Relaxed structures: P-3m1 SiTe2(01-11) on Fm-3m TiN(100)

5 cells of SiTe2(01-11) on 16 of TiN(100), with [1-101] along [01-2]; the film is strained by +0.5% and +0.0% in the plane and +0.0% along its normal. The learned potential PET-MAD placed the film on the substrate, for up to three pairs of terminations. DFT then relaxed up to 6 Å on each side of the interface, with the rest of the substrate held and the rest of the film rigid, and the same atoms of each slab alone.

The interface (96 N, 20 Si, 40 Te and 96 Ti atoms), relaxed in r2SCAN+rVV10:
252
Lattice="2.9929 8.9787 0 -14.9645 2.9929 0 0 0 38.4" pbc="T T F"
N 0.001 0 7.463
N -11.97 2.993 7.463
N -8.977 2.992 7.463
N -5.984 2.993 7.463
N -2.991 2.993 7.463
N 0.001 2.993 7.463
N -11.97 5.985 7.463
N -8.977 5.985 7.463
N -5.984 5.985 7.463
N -2.991 5.985 7.463
N 0.001 5.985 7.463
N -11.97 8.978 7.463
N -8.977 8.978 7.463
N -5.984 8.978 7.463
N -2.991 8.978 7.463
N 0.001 8.978 7.463
Ti -4.489 1.494 7.645
Ti -1.496 1.494 7.645
Ti -13.468 4.487 7.645
Ti -10.475 4.487 7.645
Ti -7.482 4.487 7.645
Ti -4.489 4.487 7.645
Ti -1.496 4.487 7.645
Ti 1.497 4.487 7.645
Ti -10.475 7.48 7.645
Ti -7.482 7.48 7.645
Ti -4.489 7.48 7.645
Ti -1.496 7.48 7.645
Ti 1.496 7.48 7.645
Ti -10.475 10.473 7.645
Ti -7.482 10.473 7.645
Ti -4.489 10.473 7.645
N -4.49 1.495 9.626
N -1.497 1.495 9.626
Ti -11.974 2.991 9.646
Ti -8.981 2.991 9.646
Ti -5.988 2.991 9.646
Ti -2.995 2.991 9.646
Ti -0.002 2.991 9.646
N -13.468 4.488 9.626
N -10.475 4.488 9.626
N -7.482 4.488 9.626
N -4.49 4.488 9.626
N -1.497 4.488 9.626
N 1.496 4.488 9.626
Ti -11.974 5.984 9.646
Ti -8.981 5.984 9.646
Ti -5.988 5.984 9.646
Ti -2.995 5.984 9.646
Ti -0.002 5.984 9.646
N -10.475 7.481 9.626
N -7.482 7.481 9.626
N -4.49 7.481 9.626
N -1.497 7.481 9.626
N 1.496 7.481 9.626
Ti -11.974 8.977 9.646
Ti -8.981 8.977 9.646
Ti -5.988 8.977 9.646
Ti -2.995 8.977 9.646
Ti -0.002 8.977 9.646
Ti 2.991 8.977 9.646
N -10.475 10.473 9.626
N -7.482 10.473 9.626
N -4.49 10.473 9.626
Ti -7.485 1.496 11.726
Ti -4.492 1.496 11.726
Ti -1.499 1.496 11.726
Ti -13.471 4.489 11.726
Ti -10.478 4.489 11.726
Ti -7.485 4.489 11.726
Ti -4.492 4.489 11.726
Ti -1.499 4.489 11.726
Ti 1.494 4.489 11.726
Ti -10.478 7.482 11.726
Ti -7.485 7.482 11.726
Ti -4.492 7.482 11.726
Ti -1.499 7.482 11.726
Ti 1.494 7.482 11.726
Ti -10.478 10.475 11.726
Ti -7.485 10.475 11.726
N -11.972 2.992 11.756
N -8.979 2.992 11.756
N -5.986 2.992 11.756
N -2.993 2.992 11.756
N -0.001 2.992 11.756
N -11.972 5.984 11.756
N -8.979 5.984 11.756
N -5.986 5.985 11.756
N -2.993 5.984 11.756
N 0 5.984 11.756
N -11.972 8.977 11.756
N -8.979 8.977 11.756
N -5.986 8.977 11.756
N -2.993 8.977 11.756
N 0 8.977 11.756
N 2.992 8.977 11.756
N -4.489 1.495 13.826
N -1.495 1.496 13.839
N -13.468 4.49 13.835
N -10.476 4.489 13.819
N -7.483 4.484 13.821
N -4.491 4.485 13.836
N -1.499 4.489 13.84
N 1.492 4.492 13.83
N -10.478 7.482 13.824
N -7.484 7.48 13.829
N -4.491 7.478 13.835
N -1.498 7.48 13.834
N 1.495 7.483 13.834
N -10.477 10.476 13.836
N -7.481 10.473 13.832
N -4.49 10.471 13.826
Ti -11.964 2.996 13.881
Ti -8.977 2.995 13.865
Ti -5.991 2.986 13.882
Ti -2.995 2.987 13.881
Ti 0 2.996 13.881
Ti -11.972 5.989 13.88
Ti -8.979 5.979 13.875
Ti -5.989 5.975 13.876
Ti -2.995 5.985 13.887
Ti -0.002 5.992 13.891
Ti -11.979 8.98 13.882
Ti -8.988 8.976 13.876
Ti -5.983 8.976 13.876
Ti -2.988 8.975 13.872
Ti 0 8.976 13.889
Ti 2.992 8.974 13.888
Ti -4.481 1.49 15.949
Ti -10.487 4.466 15.927
Ti -7.478 4.486 15.934
Ti 1.476 4.484 15.95
Ti -10.468 7.511 15.939
Ti -4.516 10.438 15.947
Ti -1.478 1.518 15.981
N -14.958 2.994 16.01
N -11.969 2.992 16
N -8.98 2.982 15.994
N -5.99 2.983 15.991
N -2.995 2.986 15.997
N -0.001 2.998 16.004
Ti -13.495 4.48 15.966
Ti -4.47 4.495 15.97
Ti -1.507 4.468 15.979
N -11.974 5.99 15.979
N -8.981 5.987 15.965
N -5.988 5.974 16
N -2.996 5.98 15.998
N -0.003 5.994 16.006
Ti -7.457 7.502 15.955
Ti -4.506 7.469 15.971
Ti -1.531 7.473 15.964
Ti 1.525 7.499 15.963
N -11.971 8.985 15.999
N -8.978 8.978 15.989
N -5.99 8.97 15.994
N -3 8.973 15.99
N 0.005 8.973 16.002
Ti -7.494 10.449 15.963
Ti -10.446 10.49 15.97
Ti -8.989 5.977 17.936
N -4.499 1.48 17.998
Ti -6.008 2.969 17.987
N -10.453 4.528 17.988
N -7.51 4.468 18.007
Ti -11.972 6.001 17.961
Ti 0.006 6.016 18.015
N -13.452 7.509 18.03
N -10.491 7.46 18.043
N -7.488 7.459 18.05
Ti 0.002 8.949 18.008
Ti -11.987 8.968 18.038
N -4.508 10.467 18.011
N -1.48 1.486 18.087
Ti -14.928 2.989 18.076
Ti -11.916 3.025 18.064
Ti -8.962 2.988 18.065
Ti -3.008 2.961 18.086
Ti 0.013 3.029 18.107
N -13.446 4.503 18.071
N -4.506 4.466 18.081
N -1.498 4.496 18.089
Ti -6.029 5.934 18.077
Ti -3.005 5.99 18.059
N -4.502 7.467 18.066
N -1.516 7.488 18.064
N 1.518 7.488 18.062
Ti -9.002 8.97 18.078
Ti -5.987 8.96 18.086
Ti -2.988 9.014 18.072
N -10.454 10.473 18.073
N -7.484 10.469 18.063
Te -3.184 2.309 20.849
Te -10.971 3.752 20.828
Si -8.161 2.647 20.884
Te 0.486 3.321 20.92
Te -9.182 8.468 20.858
Te -3.061 9.818 20.912
Te -6.752 5.343 20.957
Te -3.174 6.156 21.005
Te -5.858 9.013 20.952
Te 0.104 7.505 21.119
Si -12.506 9.335 21.104
Te -11.612 11.786 21.132
Si -4.619 4.185 21.605
Si -0.894 5.24 21.623
Si -9.302 10.809 21.64
Te -8.209 2.68 23.563
Te -12.382 9.098 23.754
Te -4.659 3.748 24.078
Te -1.002 4.905 24.119
Te -8.818 10.369 24.074
Si -10.65 3.832 24.443
Si -7.084 5.018 24.431
Si 0.155 7.383 24.421
Te -1.717 0.822 24.535
Te -13.079 4.983 24.486
Te -9.491 6.231 24.494
Si -3.447 6.218 24.48
Te -5.89 7.402 24.521
Te -2.286 8.603 24.539
Si -11.298 11.579 24.465
Te -10.575 3.386 27.023
Te -6.984 4.583 27.023
Te -3.392 5.78 27.023
Te 0.199 6.978 27.023
Te -11.174 11.168 27.023
Si -1.539 0.38 27.261
Si -12.912 4.57 27.261
Si -9.32 5.767 27.261
Si -5.729 6.965 27.261
Si -2.137 8.162 27.261
Te -4.234 1.719 27.374
Te -0.643 2.916 27.374
Te -12.016 7.106 27.374
Te -8.424 8.303 27.374
Te -4.833 9.5 27.374
Si -4.781 1.492 29.839
Si -1.189 2.69 29.839
Si -12.562 6.88 29.839
Si -8.971 8.077 29.839
Si -5.379 9.274 29.839
Te -12.433 4.374 29.998
Te -8.841 5.572 29.998
Te -5.25 6.769 29.998
Te -1.658 7.966 29.998
Te 1.933 9.163 29.998
Te -6.987 2.105 30.92
Te -3.395 3.303 30.92
Te 0.196 4.5 30.92
Te -11.177 8.69 30.92
Te -7.585 9.887 30.92

The strained slab of P-3m1 SiTe2(01-11) alone (20 Si and 40 Te atoms), relaxed in r2SCAN+rVV10:
60
Lattice="2.9929 8.9787 0 -14.9645 2.9929 0 0 0 24" pbc="T T F"
Te -5.731 2.555 6.711
Te -2.006 3.488 6.908
Te -13.336 7.619 6.896
Te -9.718 8.566 6.97
Te -6.148 9.689 6.971
Te -9.124 4.847 7.158
Te -11.94 3.852 7.271
Si -7.988 2.768 7.841
Si -8.349 10.449 7.887
Te -11.795 11.887 7.881
Si -4.217 4.077 8.016
Si -0.557 5.251 8.005
Te -4.284 6.537 8.025
Te -0.508 7.748 8.035
Si -11.868 9.36 7.988
Te -8.034 2.423 10.358
Te -8.65 10.268 10.405
Te -4.495 3.591 10.49
Te -0.943 4.871 10.478
Te -12.277 9.085 10.479
Si -3.464 6.144 10.69
Si 0.147 7.369 10.689
Si -11.171 11.559 10.707
Si -10.522 3.737 10.852
Te -12.937 4.945 10.928
Si -6.964 4.891 10.852
Te -9.364 6.131 10.898
Te -1.628 0.75 10.981
Te -5.858 7.309 11.001
Te -2.261 8.518 11.003
Te -10.459 3.327 13.41
Te -6.867 4.524 13.41
Te -3.276 5.721 13.41
Te 0.316 6.918 13.41
Te -11.057 11.108 13.41
Si -1.422 0.321 13.649
Si -12.795 4.511 13.649
Si -9.203 5.708 13.649
Si -5.612 6.905 13.649
Si -2.02 8.102 13.649
Te -4.117 1.659 13.761
Te -0.526 2.857 13.761
Te -11.899 7.047 13.761
Te -8.308 8.244 13.761
Te -4.716 9.441 13.761
Si -4.664 1.433 16.226
Si -1.072 2.63 16.226
Si -12.445 6.82 16.226
Si -8.854 8.018 16.226
Si -5.263 9.215 16.226
Te -12.316 4.315 16.385
Te -8.724 5.512 16.385
Te -5.133 6.709 16.385
Te -1.541 7.907 16.385
Te 2.05 9.104 16.385
Te -6.87 2.046 17.307
Te -3.278 3.243 17.307
Te 0.313 4.441 17.307
Te -11.06 8.63 17.307
Te -7.468 9.828 17.307
